Relaxed crystal structures

VSbO4Se (P4/nmm), relaxed in r2SCAN+U+rVV10:
{"group": "P4/nmm", "origin": 2, "cell": {"a": 3.657, "c": 16.003}, "sites": [["V", "2c", 0.25, 0.25, 0.223], ["Sb", "2c", 0.25, 0.25, 0.9198], ["O", "2a", 0.75, 0.25, 0], ["O", "2c", 0.25, 0.25, 0.3207], ["O", "4f", 0.75, 0.25, 0.1855], ["Se", "2c", 0.25, 0.25, 0.5242]]}

VSbO4Se (P21), relaxed in r2SCAN+U+rVV10:
{"group": "P2_1", "cell": {"a": 5.189, "b": 5.529, "c": 17.152, "beta": 82.53}, "sites": [["Sb", "2a", 0.9017, 0.0197, 0.086], ["Sb", "2a", 0.523, 0.52, 0.086], ["O", "2a", 0.3401, 0.3256, -0.0295], ["O", "2a", 0.8148, 0.3266, 0.0301], ["V", "2a", 0.3457, 0.0748, 0.2447], ["V", "2a", -0.0591, 0.5734, 0.2452], ["O", "2a", 0.0943, 0.286, 0.2368], ["O", "2a", 0.1981, 0.7861, 0.2398], ["O", "2a", 0.5771, 0.1285, 0.1616], ["O", "2a", 0.7785, 0.6306, 0.1628], ["O", "2a", 0.4745, 0.1092, 0.3226], ["O", "2a", -0.2526, 0.5983, 0.3239], ["Se", "2a", 0.7696, 0.2606, 0.5445], ["Se", "2a", 0.8723, 0.9941, 0.4382]]}

VSbO4Se (P21), relaxed in r2SCAN+U+rVV10:
{"group": "P2_1", "cell": {"a": 4.595, "b": 4.655, "c": 45.34, "beta": 93.8}, "sites": [["V", "2a", 0.7609, 0.016, 0.0167], ["O", "2a", 0.0627, 0.3212, 0.0175], ["O", "2a", 0.4602, 0.7107, 0.0175], ["Sb", "2a", 0.2829, 0.516, 0.0504], ["O", "2a", 0.5877, 0.2078, 0.0521], ["O", "2a", 0.9805, 0.8241, 0.0521], ["Sb", "2a", 0.8065, 0.016, 0.0864], ["O", "2a", 0.1089, 0.3242, 0.0846], ["O", "2a", 0.5018, 0.7077, 0.0846], ["V", "2a", 0.3285, 0.516, 0.12], ["O", "2a", 0.6291, 0.2106, 0.1192], ["O", "2a", 0.0268, 0.8213, 0.1192], ["V", "2a", 0.8504, 0.0161, 0.1535], ["O", "2a", 0.1518, 0.3215, 0.1542], ["O", "2a", 0.55, 0.7105, 0.1542], ["Sb", "2a", 0.3721, 0.5159, 0.187], ["O", "2a", 0.6764, 0.2069, 0.189], ["O", "2a", 0.0705, 0.825, 0.1889], ["Sb", "2a", 0.8973, 0.0172, 0.2233], ["O", "2a", 0.1968, 0.3255, 0.221], ["O", "2a", 0.5925, 0.7064, 0.2214], ["V", "2a", 0.4185, 0.5158, 0.2564], ["O", "2a", 0.7211, 0.2067, 0.2562], ["O", "2a", 0.1175, 0.8277, 0.256], ["V", "2a", 0.9279, 1, 0.2926], ["O", "2a", 0.2325, 0.3263, 0.2874], ["O", "2a", 0.6559, 0.7111, 0.291], ["Sb", "2a", 0.4391, 0.4906, 0.323], ["O", "2a", 0.7798, 0.2134, 0.3182], ["O", "2a", 0.184, 0.8586, 0.3166], ["Se", "2a", 0.9857, -0.1773, 0.3794], ["Se", "2a", 0.6716, 0.1587, 0.3992], ["Se", "2a", 0.0185, 0.4919, 0.4189], ["Se", "2a", 0.5565, 0.8451, 0.4688], ["Se", "2a", 0.2047, 0.1574, 0.489]]}

VSbO4Se (P21), relaxed in r2SCAN+U+rVV10:
{"group": "P2_1", "cell": {"a": 5.51, "b": 4.657, "c": 42.654, "beta": 116.42}, "sites": [["V", "2a", 0.709, 0, 0.0336], ["Sb", "2a", 0.2091, 0.5001, 0.0336], ["O", "2a", 0.4313, 0.6905, 0.0141], ["O", "2a", 0.9281, 0.8016, 0.0124], ["O", "2a", -0.0131, 0.3095, 0.0531], ["O", "2a", 0.4902, 0.1985, 0.0549], ["Sb", "2a", 0.6274, 0.0001, 0.1009], ["V", "2a", 0.127, 0.4998, 0.1009], ["O", "2a", 0.3462, 0.6986, 0.0797], ["O", "2a", 0.8494, 0.8095, 0.0814], ["O", "2a", -0.0915, 0.3015, 0.1223], ["O", "2a", 0.405, 0.1905, 0.1204], ["V", "2a", 0.5449, -0.0006, 0.1682], ["Sb", "2a", 0.0461, 0.5007, 0.1683], ["O", "2a", 0.2672, 0.6909, 0.1486], ["O", "2a", 0.764, 0.8007, 0.1469], ["O", "2a", -0.1756, 0.307, 0.1876], ["O", "2a", 0.3264, 0.1991, 0.1894], ["Sb", "2a", 0.4651, 0.0049, 0.2358], ["V", "2a", -0.0394, 0.4971, 0.2349], ["O", "2a", 0.684, 0.8085, 0.2159], ["O", "2a", 1.1816, 0.7003, 0.2145], ["O", "2a", 0.2515, 0.2018, 0.2561], ["O", "2a", 0.7484, 0.3042, 0.256], ["V", "2a", 0.3681, -0.0652, 0.3032], ["Sb", "2a", -0.1006, 0.453, 0.306], ["O", "2a", 0.6048, 0.8226, 0.2823], ["O", "2a", 1.0882, 0.6974, 0.2837], ["O", "2a", 0.2451, 0.2089, 0.3198], ["O", "2a", 0.5742, -0.2215, 0.3389], ["Se", "2a", 0.2648, 0.8279, 0.3784], ["Se", "2a", 0.3477, 0.4704, 0.4208], ["Se", "2a", -0.0123, 0.1503, 0.3906], ["Se", "2a", 0.9915, 0.7974, 0.4659], ["Se", "2a", 0.7132, -0.0465, 0.4885]]}

VSbO4Se (P2), relaxed in r2SCAN+U+rVV10:
{"group": "P2", "cell": {"a": 6.485, "b": 6.175, "c": 25.521, "beta": 95.98}, "sites": [["V", "1a", 0, 0, 0], ["Sb", "1a", 0, 0.5133, 0], ["V", "1c", 0.5, 0.2499, 0], ["Sb", "1c", 0.5, 0.7627, 0], ["O", "2e", 0.3013, 0.0023, -0.0003], ["O", "2e", 0.307, 0.5119, -0.0002], ["O", "2e", 0.0215, 0.2633, 0.0497], ["O", "2e", 0.0218, 0.7514, 0.0514], ["Sb", "2e", 0.5519, 0.0128, 0.1277], ["V", "2e", 0.5519, 0.5019, 0.1285], ["Sb", "2e", 0.0521, 0.2634, 0.1288], ["V", "2e", 0.0519, 0.7515, 0.1292], ["O", "2e", 0.2447, 0.013, 0.1288], ["O", "2e", 0.25, 0.5039, 0.1302], ["O", "2e", 0.8596, 0.0125, 0.1276], ["O", "2e", 0.8543, 0.5028, 0.1294], ["O", "2e", 0.5299, 0.2532, 0.0774], ["O", "2e", 0.5304, 0.7612, 0.0783], ["O", "2e", 0.5741, 0.2517, 0.1789], ["O", "2e", 0.5759, 0.7651, 0.1764], ["Sb", "2e", 0.1063, 0.0024, 0.2636], ["Sb", "2e", 0.1057, 0.5108, 0.2625], ["V", "2e", 0.6033, 0.2544, 0.2546], ["V", "2e", 0.601, 0.7577, 0.2497], ["O", "2e", 0.4087, 0.0097, 0.2595], ["O", "2e", 0.4074, 0.5163, 0.2569], ["O", "2e", 0.8016, -0.0023, 0.2624], ["O", "2e", 0.8002, 0.5019, 0.2611], ["O", "2e", 0.0801, 0.255, 0.2083], ["O", "2e", 0.0794, 0.7583, 0.208], ["O", "2e", 0.131, 0.2581, 0.3101], ["O", "2e", 0.1302, 0.7548, 0.3116], ["Se", "2e", 0.5663, 0.3362, 0.3589], ["Se", "2e", 0.8828, 0.4358, 0.4051], ["Se", "2e", 0.4375, 0.0815, 0.4204], ["Se", "2e", 0.7237, 0.5898, 0.4751], ["Se", "2e", 0.7473, 0.9639, 0.467]]}

VSbO4Se (P21212), relaxed in r2SCAN+U+rVV10:
{"group": "P2_12_12", "cell": {"a": 8.052, "b": 8.339, "c": 6.073}, "sites": [["V", "2b", 0, 0.5, 0.2077], ["V", "2b", 0, 0.5, 0.7091], ["Sb", "4c", 0.1578, 0.1813, 0.0066], ["Se", "4c", 0.8955, 0.1611, 0.4155], ["O", "4c", 0.699, 0.1623, 0.2749], ["O", "4c", 0.6869, 0.1404, 0.8006], ["O", "4c", 0.0911, 0.6349, -0.047], ["O", "4c", 0.3939, 0.128, 0.5326]]}

VSbO4Se (P21), relaxed in r2SCAN+U+rVV10:
{"group": "P2_1", "cell": {"a": 6.21, "b": 4.656, "c": 36.079, "beta": 85.4}, "sites": [["V", "2a", 0.1109, 0.4969, 0.0318], ["Sb", "2a", 0.6107, 0.4967, 0.0318], ["O", "2a", 0.3764, 0.2997, 0.0071], ["O", "2a", 0.8661, 0.3072, 0.0065], ["O", "2a", 0.3555, 0.6863, 0.0571], ["O", "2a", 0.8452, 0.6938, 0.0565], ["V", "2a", 0.3321, -0.0027, 0.0954], ["Sb", "2a", 0.8327, -0.0029, 0.0953], ["O", "2a", 0.0882, 0.1859, 0.0699], ["O", "2a", 0.5978, 0.1933, 0.0705], ["O", "2a", 0.0662, 0.8003, 0.1203], ["O", "2a", 0.5769, 0.8091, 0.1207], ["V", "2a", 0.5543, 0.4983, 0.1585], ["Sb", "2a", 0.0525, 0.4958, 0.1591], ["O", "2a", 0.31, 0.3088, 0.1336], ["O", "2a", 0.8193, 0.3026, 0.1336], ["O", "2a", 0.2887, 0.6914, 0.1838], ["O", "2a", 0.7941, 0.6802, 0.1846], ["V", "2a", 0.7701, 0, 0.2228], ["Sb", "2a", 0.2783, -0.0015, 0.2221], ["O", "2a", 0.0396, 0.1807, 0.1959], ["O", "2a", 0.5355, 0.1858, 0.1975], ["O", "2a", 0.0139, 0.7982, 0.2445], ["O", "2a", 0.4936, 0.7927, 0.2504], ["V", "2a", -0.0414, 0.5565, 0.2827], ["Sb", "2a", 0.4595, 0.4716, 0.2911], ["O", "2a", 0.2343, 0.2921, 0.2594], ["O", "2a", 0.7827, 0.2837, 0.2634], ["O", "2a", 0.1597, 0.6226, 0.3121], ["O", "2a", 0.7576, 0.7191, 0.307], ["Se", "2a", 0.6095, 0.1069, 0.3653], ["Se", "2a", 0.3972, 0.4472, 0.3982], ["Se", "2a", 0.6703, 0.7676, 0.4118], ["Se", "2a", 0.1385, 0.022, 0.4666], ["Se", "2a", 0.8003, 0.1902, 0.4821]]}

VSbO4Se (P1), relaxed in r2SCAN+U+rVV10:
{"group": "P1", "cell": {"a": 5.501, "b": 4.676, "c": 39.839, "alpha": 89.21, "beta": 119.13, "gamma": 89.42}, "sites": [["V", "1a", 0, 0, 0], ["Sb", "1a", 0.5, 0.5, 0], ["O", "1a", 0.2852, 0.3066, 0.0212], ["O", "1a", 0.7147, 0.6934, 0.9788], ["O", "1a", 0.7891, 0.1928, 0.0233], ["O", "1a", 0.2109, 0.8072, 0.9767], ["Sb", "1a", 0.946, -0.0139, 0.0738], ["Sb", "1a", 0.054, 0.0138, 0.9262], ["V", "1a", 0.4456, 0.4858, 0.0738], ["V", "1a", 0.5544, 0.5142, 0.9263], ["O", "1a", 0.6572, 0.6884, 0.0506], ["O", "1a", 0.3428, 0.3116, 0.9494], ["O", "1a", 0.161, 0.8003, 0.0524], ["O", "1a", 0.839, 0.1997, 0.9476], ["O", "1a", 0.2346, 0.2837, 0.097], ["O", "1a", 0.7654, 0.7162, 0.903], ["O", "1a", 0.7304, 0.1718, 0.0952], ["O", "1a", 0.2696, 0.8283, 0.9048], ["V", "1a", 0.891, -0.0286, 0.1475], ["V", "1a", 0.109, 0.0286, 0.8525], ["Sb", "1a", 0.3925, 0.4728, 0.1476], ["Sb", "1a", 0.6075, 0.5271, 0.8524], ["O", "1a", 0.6059, 0.6659, 0.1262], ["O", "1a", 0.3941, 0.3341, 0.8738], ["O", "1a", 0.1023, 0.7785, 0.1243], ["O", "1a", 0.8977, 0.2214, 0.8757], ["O", "1a", 0.1778, 0.2764, 0.1687], ["O", "1a", 0.8225, 0.7235, 0.8313], ["O", "1a", 0.6806, 0.1654, 0.1708], ["O", "1a", 0.3193, 0.8344, 0.8292], ["Sb", "1a", 0.839, -0.037, 0.2217], ["Sb", "1a", 0.1613, 1.0366, 0.7783], ["V", "1a", 0.3337, 0.4549, 0.2207], ["V", "1a", 0.6666, 0.5453, 0.7794], ["O", "1a", 0.0508, 0.7713, 0.1998], ["O", "1a", 0.9494, 0.2287, 0.8001], ["O", "1a", 0.5481, 0.6621, 0.1985], ["O", "1a", 0.4518, 0.3379, 0.8015], ["O", "1a", 0.6322, 0.1551, 0.2438], ["O", "1a", 0.3687, 0.8449, 0.7562], ["O", "1a", 0.1291, 0.2588, 0.2437], ["O", "1a", 0.8704, 0.7416, 0.7562], ["V", "1a", 0.7705, 0.8769, 0.2957], ["V", "1a", 0.2283, 0.1256, 0.7042], ["Sb", "1a", 0.3028, 0.3978, 0.2986], ["Sb", "1a", 0.6942, 0.6036, 0.7013], ["O", "1a", 0.9995, 0.7722, 0.2728], ["O", "1a", -0.0004, 0.2259, 0.727], ["O", "1a", 0.482, 0.6451, 0.2743], ["O", "1a", 0.5168, 0.3559, 0.7258], ["O", "1a", 0.6555, 0.1508, 0.3137], ["O", "1a", 0.3421, 0.8516, 0.6859], ["O", "1a", 0.9907, 0.7138, 0.3348], ["O", "1a", 0.0093, 0.2914, 0.6651], ["Se", "1a", 0.6944, 0.7621, 0.3771], ["Se", "1a", 0.3023, 0.2479, 0.6202], ["Se", "1a", 0.8209, 0.393, 0.4231], ["Se", "1a", 0.255, 0.5972, 0.5743], ["Se", "1a", 0.4414, 0.0819, 0.3946], ["Se", "1a", 0.5951, 0.9234, 0.6107], ["Se", "1a", 0.4931, 0.6419, 0.4722], ["Se", "1a", 0.6439, 0.2924, 0.521], ["Se", "1a", 0.2831, -0.0353, 0.4961]]}

VSbO4Se (P1), relaxed in r2SCAN+U+rVV10:
{"group": "P1", "cell": {"a": 5.521, "b": 4.647, "c": 45.134, "alpha": 88.14, "beta": 112.31, "gamma": 89.52}, "sites": [["Sb", "1a", 0, 0, 0], ["V", "1a", 0.5, 0.5, 0], ["O", "1a", 0.7664, 0.1846, 0.0179], ["O", "1a", 0.2331, 0.8154, 0.982], ["O", "1a", 0.2687, 0.2933, 0.0194], ["O", "1a", 0.7309, 0.7069, 0.9805], ["V", "1a", 0.8783, -0.0231, 0.0616], ["V", "1a", 0.1216, 0.0231, 0.9384], ["Sb", "1a", 0.3785, 0.4769, 0.0616], ["Sb", "1a", 0.6215, 0.523, 0.9384], ["O", "1a", 0.6109, 0.6745, 0.0437], ["O", "1a", 0.3886, 0.3255, 0.9562], ["O", "1a", 0.109, 0.7853, 0.042], ["O", "1a", 0.8906, 0.2145, 0.9579], ["O", "1a", 0.1454, 0.2793, 0.0794], ["O", "1a", 0.8542, 0.7207, 0.9205], ["O", "1a", 0.6475, 0.1683, 0.0812], ["O", "1a", 0.3521, 0.8314, 0.9188], ["Sb", "1a", 0.7569, -0.0461, 0.1233], ["Sb", "1a", 0.2431, 0.0461, 0.8767], ["V", "1a", 0.2565, 0.4535, 0.1232], ["V", "1a", 0.7434, 0.5464, 0.8768], ["O", "1a", 0.4877, 0.6607, 0.1037], ["O", "1a", 0.512, 0.3395, 0.8962], ["O", "1a", -0.0102, 0.7691, 0.1052], ["O", "1a", 1.0097, 0.2308, 0.8947], ["O", "1a", 0.0257, 0.2471, 0.1427], ["O", "1a", 0.9739, 0.7531, 0.8572], ["O", "1a", 0.5231, 0.1383, 0.1411], ["O", "1a", 0.4765, 0.8617, 0.8588], ["V", "1a", 0.6345, -0.07, 0.1848], ["V", "1a", 0.3656, 0.0699, 0.8152], ["Sb", "1a", 0.1359, 0.4314, 0.1849], ["Sb", "1a", 0.8639, 0.5685, 0.8151], ["O", "1a", 0.3674, 0.6287, 0.1669], ["O", "1a", 0.6322, 0.3711, 0.833], ["O", "1a", 0.8655, 0.7383, 0.1653], ["O", "1a", 0.1341, 0.2614, 0.8347], ["O", "1a", 0.903, 0.2308, 0.2025], ["O", "1a", 0.0971, 0.7687, 0.7974], ["O", "1a", 0.4041, 0.1226, 0.2043], ["O", "1a", 0.595, 0.8768, 0.7955], ["Sb", "1a", 0.5148, -0.0875, 0.2468], ["Sb", "1a", 0.4855, 1.0878, 0.7532], ["V", "1a", 0.0104, 0.4043, 0.2459], ["V", "1a", 0.99, 0.5959, 0.7542], ["O", "1a", 0.745, 0.722, 0.2284], ["O", "1a", 0.2549, 0.2776, 0.7715], ["O", "1a", 0.2436, 0.6158, 0.2273], ["O", "1a", 0.7564, 0.3843, 0.7727], ["O", "1a", 0.2885, 0.1028, 0.2653], ["O", "1a", 0.7131, 0.8976, 0.7351], ["O", "1a", 0.786, 0.2041, 0.2652], ["O", "1a", 0.2146, 0.7955, 0.7344], ["V", "1a", 0.3781, 0.8166, 0.3085], ["V", "1a", 0.6214, 0.1838, 0.6915], ["Sb", "1a", 0.9086, 0.3368, 0.3111], ["Sb", "1a", 0.0859, 0.6616, 0.6888], ["O", "1a", 0.6274, 0.7145, 0.2894], ["O", "1a", 0.3726, 0.286, 0.7104], ["O", "1a", 0.1089, 0.5887, 0.2905], ["O", "1a", 0.8934, 0.408, 0.7098], ["O", "1a", 0.2475, 0.0883, 0.3238], ["O", "1a", 0.7508, 0.9054, 0.6773], ["O", "1a", 0.5617, 0.6457, 0.341], ["O", "1a", 0.4441, 0.3513, 0.6585], ["Se", "1a", 0.2277, 0.6861, 0.3772], ["Se", "1a", 0.2833, 0.3153, 0.416], ["Se", "1a", 0.9422, 0.0072, 0.3882], ["Se", "1a", 0.8939, 0.6264, 0.4568], ["Se", "1a", 0.6091, 0.7822, 0.4784], ["Se", "1a", 0.8828, 0.109, 0.52], ["Se", "1a", 0.1673, 0.2724, 0.4982], ["Se", "1a", 0.5138, 0.7685, 0.5607], ["Se", "1a", 0.4773, 1.0881, 0.6009], ["Se", "1a", 0.8954, 0.2404, 0.6239], ["Se", "1a", 0.9313, 0.5891, 0.5836]]}

VSbO4Se (P21), relaxed in r2SCAN+U+rVV10:
{"group": "P2_1", "cell": {"a": 4.689, "b": 4.578, "c": 27.254, "beta": 90.76}, "sites": [["V", "2a", 0.2355, 0.0016, 0.3017], ["V", "2a", 0.2522, 0, 0.5278], ["V", "2a", 0.2524, 0.9884, 0.7584], ["Sb", "2a", 0.2477, 0.9786, 0.1912], ["Sb", "2a", 0.2437, -0.0003, 0.4166], ["Sb", "2a", 0.2625, 0.0011, 0.6435], ["O", "2a", 0.0353, 0.2167, 0.2444], ["O", "2a", 0.0502, 0.1993, 0.3595], ["O", "2a", 0.0548, 0.2007, 0.471], ["O", "2a", 0.0672, 0.1987, 0.5866], ["O", "2a", 0.0791, 0.2017, 0.6979], ["O", "2a", 0.1155, 0.226, 0.7989], ["O", "2a", 0.4184, 0.7935, 0.2499], ["O", "2a", 0.4282, 0.8004, 0.3602], ["O", "2a", 0.4406, 0.7992, 0.4711], ["O", "2a", 0.446, 0.8009, 0.5865], ["O", "2a", 0.455, 0.8022, 0.6979], ["O", "2a", 0.4698, 0.8189, 0.7999], ["Se", "2a", 0.1646, 0.2451, 0.0379], ["Se", "2a", 0.1634, 0.7634, 0.8973], ["Se", "2a", 0.4958, 0.5884, 0.0692]]}
